Relaxed structures: Mg(0001) on YF3(111) (β-YF3 structure)

The metal film is strained to fit the substrate, and the learned potential PET-MAD placed it. DFT then relaxed the substrate's upper half and the film's two nearest planes, with the rest of the film rigid.

The interface (72 F, 60 Mg and 24 Y atoms), relaxed in r2SCAN+rVV10:
156
Lattice="2.4516 7.7232 0 -12.9627 7.7232 0 0 0 30.4843" pbc="T T F"
F -8.694 6.795 5.5
F -0.987 6.795 5.5
F -11.909 9.052 5.818
F -4.202 9.052 5.818
F -0.97 3.662 6.091
F -3.184 5.338 6.112
F -6.226 11.386 6.091
F -8.44 13.062 6.112
Y -10.653 7.451 6.529
Y -2.945 7.451 6.529
F -8.822 8.984 6.56
F -1.115 8.984 6.56
F -5.092 3.462 6.693
F -10.348 11.185 6.693
Y -7.254 7.324 7.004
Y 0.453 7.324 7.004
Y -2.931 3.373 7.166
Y -8.186 11.096 7.166
F -1.231 1.601 7.388
F -5.026 6.955 7.369
F -6.487 9.325 7.388
F -10.282 14.678 7.369
Y 0.62 2.959 7.475
Y -4.636 10.682 7.475
F -6.847 5.274 7.773
F 0.86 5.274 7.773
F -9.194 6.739 8.098
F -1.487 6.739 8.098
F -10.951 8.944 8.188
F -3.244 8.944 8.188
F -1.248 3.982 8.595
F -6.503 11.705 8.595
F -3.597 4.926 8.676
F -8.853 12.649 8.676
F -3.288 2.166 9.217
F -6.89 7.483 9.17
F 0.817 7.483 9.17
F -8.543 9.89 9.217
F -5.745 3.548 9.325
F -11 11.271 9.325
Y -5.464 5.787 9.659
Y -10.72 13.51 9.659
F 0.08 1.859 9.787
F -5.176 9.582 9.787
F -11.321 7.111 9.885
F -3.614 7.111 9.885
Y -1.919 5.577 10.059
Y -7.174 13.301 10.059
Y -10.707 9.29 10.407
Y -2.983 9.286 10.387
F -9 7.753 10.579
F -1.282 7.753 10.589
F -7.423 5.259 10.68
F 0.294 5.286 10.681
Y -1.882 1.369 10.821
Y -7.157 9.092 10.809
F -1.575 3.589 11.115
F -6.875 11.31 11.101
F -4.018 4.954 11.246
F -5.753 7.347 11.314
F 1.995 7.359 11.336
F -9.296 12.679 11.268
F -3.742 2.28 11.747
F -9.017 9.975 11.819
F -11.341 10.915 11.928
F -3.63 10.873 11.941
F -9.325 5.9 12.289
F -1.622 5.903 12.277
F -3.406 8.154 12.334
F -11.067 8.18 12.412
F -0.493 1.884 12.68
F -5.781 9.604 12.659
Y -5.495 11.876 12.833
Y -0.245 4.177 12.901
F -6.037 5.461 13.047
F -7.632 7.928 12.994
F 0.099 7.916 12.998
F 1.605 5.516 13.139
Y -4.336 3.871 13.277
Y -9.625 11.587 13.318
Y -5.434 7.553 13.502
Y 2.309 7.575 13.546
F -2.232 3.672 13.69
F -7.48 11.455 13.704
F -3.731 6.056 13.865
Y -1.903 7.488 13.92
F -8.99 13.725 13.87
Y -9.577 7.407 13.994
F -1.763 9.641 14.235
F -8.123 5.667 14.531
F -9.355 9.622 14.469
F -11.704 11.195 14.49
F -4.034 11.233 14.546
F -0.803 5.624 14.644
F -3.932 8.488 14.772
F -11.542 8.321 14.891
Mg -6.781 5.267 16.122
Mg -4.075 9.89 16.167
Mg 1.164 3.664 16.533
Mg -1.474 5.233 16.632
Mg -9.151 9.802 16.577
Mg -11.754 8.278 16.905
Mg -1.451 2.146 17.04
Mg -4.146 6.627 17.069
Mg 1.095 6.816 17.067
Mg -6.615 8.293 17.069
Mg -6.715 11.356 17.144
Mg -9.281 12.912 17.09
Mg -4.141 3.67 17.314
Mg -1.599 8.305 17.341
Mg -9.182 6.743 17.361
Mg -4.639 11.39 19.295
Mg 0.524 2.094 19.601
Mg 0.49 5.147 19.55
Mg -4.654 8.318 19.594
Mg -2.069 3.65 19.708
Mg -7.213 6.723 19.71
Mg -7.263 9.815 19.748
Mg -9.874 11.328 19.666
Mg -9.919 14.453 19.699
Mg -2.104 6.679 19.776
Mg -9.838 8.311 19.782
Mg 0.432 8.267 19.751
Mg -7.329 12.873 19.817
Mg -4.649 5.216 19.86
Mg -2.14 9.825 19.88
Mg -1.264 2.117 22.357
Mg -3.856 3.662 22.357
Mg -6.449 5.207 22.357
Mg -1.311 5.207 22.357
Mg -9.042 6.751 22.357
Mg -3.903 6.751 22.357
Mg 1.235 6.751 22.357
Mg -11.634 8.296 22.357
Mg -6.496 8.296 22.357
Mg -1.358 8.296 22.357
Mg -9.089 9.841 22.357
Mg -3.95 9.841 22.357
Mg -11.681 11.385 22.357
Mg -6.543 11.385 22.357
Mg -9.136 12.93 22.357
Mg 0.449 2.117 24.92
Mg -2.144 3.662 24.92
Mg -4.736 5.207 24.92
Mg 0.402 5.207 24.92
Mg -7.329 6.751 24.92
Mg -2.191 6.751 24.92
Mg -9.921 8.296 24.92
Mg -4.783 8.296 24.92
Mg 0.355 8.296 24.92
Mg -7.376 9.841 24.92
Mg -2.238 9.841 24.92
Mg -9.968 11.385 24.92
Mg -4.83 11.385 24.92
Mg -7.423 12.93 24.92
Mg -10.015 14.475 24.92

The strained film alone (60 Mg atoms), relaxed in r2SCAN+rVV10:
60
Lattice="2.4516 7.7232 0 -12.9627 7.7232 0 0 0 30.4843" pbc="T T F"
Mg -6.429 5.208 17.047
Mg -1.25 2.112 17.067
Mg -3.852 3.655 17.057
Mg -1.301 5.201 17.096
Mg -9.016 6.747 17.061
Mg 1.246 6.744 17.064
Mg -3.893 6.751 17.06
Mg -11.619 8.295 17.078
Mg -6.478 8.298 17.059
Mg -1.35 8.296 17.06
Mg -9.077 9.844 17.08
Mg -3.941 9.834 17.066
Mg -11.67 11.383 17.1
Mg -6.513 11.389 17.063
Mg -9.117 12.927 17.068
Mg 0.553 2.091 19.748
Mg -2.04 3.635 19.737
Mg -4.629 5.174 19.734
Mg -7.224 6.726 19.741
Mg -2.084 6.728 19.733
Mg -9.815 8.264 19.732
Mg -4.679 8.264 19.743
Mg 0.459 8.269 19.736
Mg -7.269 9.815 19.736
Mg -2.132 9.812 19.731
Mg -9.863 11.36 19.748
Mg -7.317 12.906 19.734
Mg -9.912 14.448 19.741
Mg 0.508 5.181 19.752
Mg -4.729 11.358 19.753
Mg -1.264 2.117 22.357
Mg -3.856 3.662 22.357
Mg -6.449 5.207 22.357
Mg -1.311 5.207 22.357
Mg -9.042 6.751 22.357
Mg -3.903 6.751 22.357
Mg 1.235 6.751 22.357
Mg -11.634 8.296 22.357
Mg -6.496 8.296 22.357
Mg -1.358 8.296 22.357
Mg -9.089 9.841 22.357
Mg -3.95 9.841 22.357
Mg -11.681 11.385 22.357
Mg -6.543 11.385 22.357
Mg -9.136 12.93 22.357
Mg 0.449 2.117 24.92
Mg -2.144 3.662 24.92
Mg -4.736 5.207 24.92
Mg 0.402 5.207 24.92
Mg -7.329 6.751 24.92
Mg -2.191 6.751 24.92
Mg -9.921 8.296 24.92
Mg -4.783 8.296 24.92
Mg 0.355 8.296 24.92
Mg -7.376 9.841 24.92
Mg -2.238 9.841 24.92
Mg -9.968 11.385 24.92
Mg -4.83 11.385 24.92
Mg -7.423 12.93 24.92
Mg -10.015 14.475 24.92

The substrate's slab alone (72 F and 24 Y atoms), relaxed in r2SCAN+rVV10:
96
Lattice="2.4516 7.7232 0 -12.9627 7.7232 0 0 0 30.4843" pbc="T T F"
F -8.694 6.795 5.5
F -0.987 6.795 5.5
F -11.909 9.052 5.818
F -4.202 9.052 5.818
F -0.97 3.662 6.091
F -3.184 5.338 6.112
F -6.226 11.386 6.091
F -8.44 13.062 6.112
Y -10.653 7.451 6.529
Y -2.945 7.451 6.529
F -8.822 8.984 6.56
F -1.115 8.984 6.56
F -5.092 3.462 6.693
F -10.348 11.185 6.693
Y -7.254 7.324 7.004
Y 0.453 7.324 7.004
Y -2.931 3.373 7.166
Y -8.186 11.096 7.166
F -1.231 1.601 7.388
F -5.026 6.955 7.369
F -6.487 9.325 7.388
F -10.282 14.678 7.369
Y 0.62 2.959 7.475
Y -4.636 10.682 7.475
F -6.847 5.274 7.773
F 0.86 5.274 7.773
F -9.194 6.739 8.098
F -1.487 6.739 8.098
F -10.951 8.944 8.188
F -3.244 8.944 8.188
F -1.248 3.982 8.595
F -6.503 11.705 8.595
F -3.597 4.926 8.676
F -8.853 12.649 8.676
F -3.288 2.166 9.217
F -6.89 7.483 9.17
F 0.817 7.483 9.17
F -8.543 9.89 9.217
F -5.745 3.548 9.325
F -11 11.271 9.325
Y -5.464 5.787 9.659
Y -10.72 13.51 9.659
F 0.08 1.859 9.787
F -5.176 9.582 9.787
F -11.321 7.111 9.885
F -3.614 7.111 9.885
Y -1.919 5.577 10.059
Y -7.174 13.301 10.059
Y -10.697 9.302 10.375
Y -2.99 9.302 10.375
F -7.43 5.317 10.629
F 0.277 5.317 10.629
F -8.992 7.761 10.596
F -1.285 7.761 10.596
Y -1.881 1.395 10.816
Y -7.136 9.118 10.816
F -1.585 3.598 11.156
F -6.84 11.321 11.156
F -4.062 4.945 11.255
F -5.725 7.387 11.299
F 1.982 7.387 11.299
F -9.317 12.669 11.255
F -9.019 9.959 11.784
F -1.312 9.959 11.784
F -11.381 10.891 11.873
F -3.674 10.891 11.873
F -9.351 5.908 12.283
F -1.644 5.908 12.283
F -11.125 8.141 12.361
F -3.418 8.141 12.361
F -0.513 1.879 12.712
F -5.769 9.602 12.712
Y -0.274 4.183 13.036
Y -5.529 11.906 13.036
F -6.135 5.537 13.073
F 1.572 5.537 13.073
F -7.584 7.918 13.117
F 0.124 7.918 13.118
Y -4.436 3.765 13.304
Y -9.691 11.488 13.304
Y -5.356 7.541 13.453
Y 2.351 7.541 13.453
F -2.274 3.677 13.788
F -7.53 11.401 13.788
F -3.791 5.882 13.887
Y -9.668 7.421 13.922
Y -1.961 7.421 13.922
F -9.046 13.605 13.887
F -9.432 9.53 14.356
F -1.725 9.53 14.356
F -11.64 11.208 14.4
F -3.933 11.208 14.4
F -8.424 5.815 14.663
F -0.717 5.815 14.663
F -11.624 8.066 14.961
F -3.917 8.066 14.961

The strained film alone (60 Mg atoms), relaxed in r2SCAN+rVV10:
60
Lattice="2.4516 7.7232 0 -12.9627 7.7232 0 0 0 30.4843" pbc="T T F"
Mg -1.677 1.542 17.006
Mg -4.269 3.086 17.006
Mg 0.869 3.086 17.006
Mg -6.862 4.631 17.006
Mg -1.723 4.631 17.006
Mg -9.454 6.176 17.006
Mg -4.316 6.176 17.006
Mg 0.822 6.176 17.006
Mg -12.047 7.72 17.006
Mg -6.909 7.72 17.006
Mg -1.77 7.72 17.006
Mg -9.501 9.265 17.006
Mg -4.363 9.265 17.006
Mg -6.955 10.809 17.006
Mg -9.548 12.354 17.006
Mg 0.12 1.522 19.682
Mg -2.473 3.066 19.682
Mg -5.065 4.611 19.682
Mg 0.073 4.611 19.682
Mg -7.658 6.155 19.682
Mg -2.52 6.156 19.682
Mg -10.25 7.7 19.682
Mg -5.112 7.7 19.682
Mg 0.026 7.7 19.682
Mg -7.705 9.245 19.682
Mg -2.567 9.245 19.682
Mg -10.297 10.789 19.682
Mg -5.159 10.79 19.682
Mg -7.752 12.334 19.682
Mg -10.344 13.879 19.682
Mg -1.658 1.537 22.342
Mg -4.251 3.082 22.342
Mg 0.887 3.082 22.342
Mg -6.843 4.627 22.342
Mg -1.705 4.627 22.342
Mg -9.436 6.171 22.342
Mg -4.298 6.171 22.342
Mg 0.84 6.171 22.342
Mg -12.028 7.716 22.342
Mg -6.89 7.716 22.342
Mg -1.752 7.716 22.342
Mg -9.483 9.261 22.342
Mg -4.345 9.261 22.342
Mg -6.937 10.805 22.342
Mg -9.53 12.35 22.342
Mg 0.055 1.537 24.905
Mg -2.538 3.082 24.905
Mg -5.131 4.627 24.905
Mg 0.008 4.627 24.905
Mg -7.723 6.171 24.905
Mg -2.585 6.171 24.905
Mg -10.316 7.716 24.905
Mg -5.177 7.716 24.905
Mg -0.039 7.716 24.905
Mg -7.77 9.261 24.905
Mg -2.632 9.261 24.905
Mg -10.363 10.805 24.905
Mg -5.224 10.805 24.905
Mg -7.817 12.35 24.905
Mg -10.409 13.894 24.905
